Relaxed structures: F-43m ZnSe(100) on Ibam SiS2(010)

2 cells of ZnSe(100) on 1 of SiS2(010), with [001] along [001]; the film is strained by −1.1% and −2.1% in the plane and +1.9% along its normal. The learned potential PET-MAD placed the film on the substrate, for up to three pairs of terminations. DFT then relaxed up to 6 Å on each side of the interface, with the rest of the substrate held and the rest of the film rigid, and the same atoms of each slab alone.

The interface (16 S, 14 Se, 8 Si and 14 Zn atoms), relaxed in r2SCAN+rVV10:
52
Lattice="5.5245 0 0 0 5.5796 0 0 0 50.4" pbc="T T F"
S 2.76 1.646 6.789
S 5.522 3.941 6.793
Si 1.379 2.792 7.942
Si 4.141 2.793 7.943
S 5.522 1.631 9.079
S 2.759 3.947 9.084
S 2.762 1.167 11.653
S 0 4.412 11.653
Si 1.381 0 12.781
Si 4.143 0 12.781
S 0 1.167 13.909
S 2.762 4.412 13.909
S 2.762 1.623 16.399
S 0 3.957 16.399
Si 1.381 2.79 17.528
Si 4.143 2.79 17.528
S 0 1.623 18.656
S 2.762 3.957 18.656
S 2.725 1.173 21.153
S -0.001 4.412 21.155
Si 1.36 0.006 22.31
Si 4.126 0.005 22.251
S 5.483 1.199 23.396
S 2.763 4.39 23.396
Zn 4.044 5.574 25.756
Se 2.5 1.606 26.101
Se 0.097 3.992 26.099
Zn 1.295 0.009 27.564
Zn 4.063 2.796 27.594
Se 5.433 1.385 29.029
Se 2.686 4.209 29.026
Zn 4.058 0.006 30.476
Zn 1.298 2.798 30.454
Se 2.678 1.402 31.899
Se 5.44 4.192 31.899
Zn 1.297 0.007 33.337
Zn 4.059 2.797 33.337
Se 5.44 1.402 34.776
Se 2.678 4.192 34.776
Zn 4.059 0.007 36.215
Zn 1.297 2.797 36.215
Se 2.678 1.402 37.653
Se 5.44 4.192 37.653
Zn 1.297 0.007 39.092
Zn 4.059 2.797 39.092
Se 5.447 1.392 40.529
Se 2.667 4.197 40.53
Zn 4.056 0.006 41.981
Zn 1.293 2.796 41.984
Se 2.869 1.592 43.472
Se 5.25 4.005 43.472
Zn 1.293 0.014 43.609

The strained slab of F-43m ZnSe(100) alone (14 Se and 14 Zn atoms), relaxed in r2SCAN+rVV10:
28
Lattice="5.5245 0 0 0 5.5796 0 0 0 30.72" pbc="T T F"
Zn 4.051 0.013 6.531
Se 2.481 1.595 6.667
Se 0.1 4.009 6.665
Zn 1.294 0.008 8.155
Zn 4.057 2.799 8.153
Se 5.424 1.391 9.61
Se 2.688 4.205 9.611
Zn 1.294 2.797 11.032
Zn 4.057 0.007 11.055
Se 2.673 1.4 12.478
Se 5.435 4.19 12.478
Zn 1.292 0.005 13.917
Zn 4.054 2.795 13.917
Se 5.435 1.4 15.356
Se 2.673 4.19 15.356
Zn 4.054 0.005 16.794
Zn 1.292 2.795 16.794
Se 2.673 1.4 18.233
Se 5.435 4.19 18.233
Zn 1.292 0.005 19.672
Zn 4.054 2.795 19.672
Se 5.442 1.39 21.109
Se 2.662 4.196 21.11
Zn 4.051 0.005 22.561
Zn 1.288 2.794 22.564
Se 2.864 1.59 24.052
Se 5.245 4.003 24.052
Zn 1.288 0.012 24.189

The interface (16 S, 14 Se, 8 Si and 14 Zn atoms), relaxed in r2SCAN+rVV10:
52
Lattice="5.5245 0 0 0 5.5796 0 0 0 53.76" pbc="T T F"
S 2.76 1.646 6.974
S 5.522 3.941 6.978
Si 1.379 2.792 8.128
Si 4.141 2.793 8.128
S 5.522 1.631 9.264
S 2.759 3.947 9.27
S 2.762 1.167 11.838
S 0 4.412 11.838
Si 1.381 0 12.966
Si 4.143 0 12.966
S 0 1.167 14.094
S 2.762 4.412 14.094
S 2.762 1.623 16.585
S 0 3.957 16.585
Si 1.381 2.79 17.713
Si 4.143 2.79 17.713
S 0 1.623 18.841
S 2.762 3.957 18.841
S 0.032 4.41 21.377
S 2.795 1.157 21.456
Si 1.415 5.532 22.553
Si 4.173 5.531 22.553
S 2.794 4.333 23.645
S 0.031 1.04 23.762
Se 2.698 1.735 26.186
Zn 1.701 0.632 27.924
Zn 3.777 2.744 27.933
Se 5.495 1.685 29.294
Se 2.734 4.484 29.291
Zn 4.128 0.281 30.745
Zn 1.33 3.106 30.737
Se 2.728 1.694 32.166
Se 5.492 4.481 32.189
Zn 1.348 0.297 33.613
Zn 4.11 3.087 33.613
Se 5.492 1.692 35.051
Se 2.729 4.482 35.051
Zn 4.11 0.297 36.49
Zn 1.348 3.087 36.49
Se 2.729 1.692 37.929
Se 5.492 4.482 37.929
Zn 1.348 0.297 39.367
Zn 4.11 3.087 39.367
Se 5.492 1.692 40.806
Se 2.729 4.482 40.806
Zn 4.096 0.284 42.24
Zn 1.358 3.103 42.239
Se 2.726 1.693 43.69
Se 5.493 4.484 43.699
Zn 4.447 2.753 45.048
Zn 1.015 0.635 45.052
Se 5.486 1.686 46.786

The strained slab of F-43m ZnSe(100) alone (14 Se and 14 Zn atoms), relaxed in r2SCAN+rVV10:
28
Lattice="5.5245 0 0 0 5.5796 0 0 0 33.6" pbc="T T F"
Se 2.731 1.693 6.484
Zn 1.7 0.647 8.239
Zn 3.765 2.735 8.24
Se 5.494 1.69 9.605
Se 2.731 4.48 9.595
Zn 4.129 0.274 11.05
Zn 1.333 3.105 11.05
Se 2.73 1.688 12.473
Se 5.492 4.478 12.498
Zn 1.349 0.293 13.92
Zn 4.111 3.083 13.92
Se 5.492 1.688 15.359
Se 2.73 4.477 15.359
Zn 4.111 0.293 16.797
Zn 1.349 3.083 16.797
Se 2.73 1.688 18.236
Se 5.492 4.477 18.236
Zn 1.349 0.293 19.675
Zn 4.111 3.083 19.675
Se 5.492 1.688 21.113
Se 2.73 4.477 21.113
Zn 4.097 0.28 22.548
Zn 1.359 3.099 22.546
Se 2.726 1.689 23.997
Se 5.494 4.479 24.006
Zn 1.016 0.631 25.359
Zn 4.447 2.749 25.356
Se 5.486 1.682 27.093
